Relaxed structures from a DFT study of perovskite SrTiO3 with 4 Ca for Sr in 8 formula units; one quasi-random cell, (001) film clamped to the lattice of SrMoO3

They can include metastable forms, forms that only their symmetry keeps from distorting, and reference structures, such as a clean host or a free molecule. Many lattices were held, and may come from another functional. Learned potentials proposed many of the starting structures, and made any amorphous part.

A crystal, started in the perovskite structure (CaSrTi2O6), relaxed in PBEsol while clamped as a (001) film:
{"group": "Pm", "cell": {"a": 7.902, "b": 7.563, "c": 7.902, "beta": 90.0}, "sites": [["Ca", "1a", 0.4962, 0, 0.5055], ["Ca", "1a", 0.9402, 0, 0.5004], ["Ca", "1b", 0.4439, 0.5, 0.002], ["Ca", "1b", 0.4992, 0.5, 0.5417], ["O", "1a", 0.3055, 0, 0.2563], ["O", "1a", 0.3109, 0, 0.7345], ["O", "1a", 0.7211, 0, 0.7257], ["O", "1a", 0.7305, 0, 0.2599], ["O", "1b", 0.2309, 0.5, 0.233], ["O", "1b", 0.2314, 0.5, 0.7501], ["O", "1b", 0.8003, 0.5, 0.7479], ["O", "1b", 0.8019, 0.5, 0.2409], ["O", "2c", 0.0131, 0.2122, 0.7122], ["O", "2c", 0.0183, 0.2147, 0.2866], ["O", "2c", 0.2337, 0.2388, 0.9916], ["O", "2c", 0.3043, 0.2649, 0.4977], ["O", "2c", 0.5102, 0.2851, 0.209], ["O", "2c", 0.5139, 0.2933, 0.7818], ["O", "2c", 0.7219, 0.2642, 0.4942], ["O", "2c", 0.7873, 0.2367, 0.9955], ["Sr", "1a", 0.0022, 0, 0.0243], ["Sr", "1a", 0.4972, 0, 0.0031], ["Sr", "1b", 0.0006, 0.5, 0.003], ["Sr", "1b", 0.9951, 0.5, 0.5011], ["Ti", "2c", 0.2395, 0.2424, 0.7523], ["Ti", "2c", 0.2491, 0.2475, 0.2699], ["Ti", "2c", 0.7325, 0.2585, 0.2557], ["Ti", "2c", 0.7415, 0.2539, 0.7645]]}

A crystal, started in the perovskite structure (CaSrTi2O6), relaxed in r2SCAN+rVV10 while clamped as a (001) film:
{"group": "Pm", "cell": {"a": 7.922, "b": 7.567, "c": 7.922, "beta": 90.0}, "sites": [["Ca", "1a", 0.4979, 0, 0.505], ["Ca", "1a", 0.9422, 0, 0.5008], ["Ca", "1b", 0.4461, 0.5, 0.002], ["Ca", "1b", 0.4992, 0.5, 0.5346], ["O", "1a", 0.3061, 0, 0.2579], ["O", "1a", 0.3102, 0, 0.7343], ["O", "1a", 0.7217, 0, 0.7282], ["O", "1a", 0.7292, 0, 0.26], ["O", "1b", 0.2304, 0.5, 0.2337], ["O", "1b", 0.2307, 0.5, 0.752], ["O", "1b", 0.8003, 0.5, 0.748], ["O", "1b", 0.8014, 0.5, 0.2425], ["O", "2c", 0.0137, 0.2118, 0.7151], ["O", "2c", 0.018, 0.2144, 0.2847], ["O", "2c", 0.2359, 0.2383, 0.9922], ["O", "2c", 0.301, 0.2655, 0.4977], ["O", "2c", 0.5106, 0.2869, 0.213], ["O", "2c", 0.5137, 0.2933, 0.7795], ["O", "2c", 0.7234, 0.2627, 0.4947], ["O", "2c", 0.7843, 0.2379, 0.9959], ["Sr", "1a", 0.0011, 0, 0.0192], ["Sr", "1a", 0.4979, 0, 0.003], ["Sr", "1b", 0.0012, 0.5, 0.003], ["Sr", "1b", 0.9973, 0.5, 0.5013], ["Ti", "2c", 0.2402, 0.2426, 0.7521], ["Ti", "2c", 0.2482, 0.2471, 0.2691], ["Ti", "2c", 0.7329, 0.2584, 0.2554], ["Ti", "2c", 0.7405, 0.2545, 0.7637]]}

A crystal, started in the perovskite structure (CaSrTi2O6), relaxed in LDA while clamped as a (001) film:
{"group": "Pm", "cell": {"a": 7.838, "b": 7.48, "c": 7.838, "beta": 90.0}, "sites": [["Ca", "1a", 0.4968, 0, 0.5037], ["Ca", "1a", 0.9386, 0, 0.5003], ["Ca", "1b", 0.4424, 0.5, 0.0019], ["Ca", "1b", 0.4995, 0.5, 0.5398], ["O", "1a", 0.3081, 0, 0.2568], ["O", "1a", 0.3138, 0, 0.7345], ["O", "1a", 0.7193, 0, 0.7248], ["O", "1a", 0.7281, 0, 0.2623], ["O", "1b", 0.2288, 0.5, 0.2325], ["O", "1b", 0.2298, 0.5, 0.7514], ["O", "1b", 0.8024, 0.5, 0.7486], ["O", "1b", 0.8049, 0.5, 0.2412], ["O", "2c", 0.0125, 0.2105, 0.7138], ["O", "2c", 0.017, 0.2128, 0.2861], ["O", "2c", 0.235, 0.2383, 0.9931], ["O", "2c", 0.3033, 0.2655, 0.4984], ["O", "2c", 0.5097, 0.2874, 0.2106], ["O", "2c", 0.5128, 0.2951, 0.7813], ["O", "2c", 0.7228, 0.2654, 0.4956], ["O", "2c", 0.7858, 0.2359, 0.9966], ["Sr", "1a", 0.0023, 0, 0.022], ["Sr", "1a", 0.4984, 0, 0.003], ["Sr", "1b", 0.0009, 0.5, 0.0018], ["Sr", "1b", 0.9963, 0.5, 0.5009], ["Ti", "2c", 0.2408, 0.2423, 0.7514], ["Ti", "2c", 0.2489, 0.2473, 0.2684], ["Ti", "2c", 0.7335, 0.2588, 0.2548], ["Ti", "2c", 0.7414, 0.2541, 0.763]]}
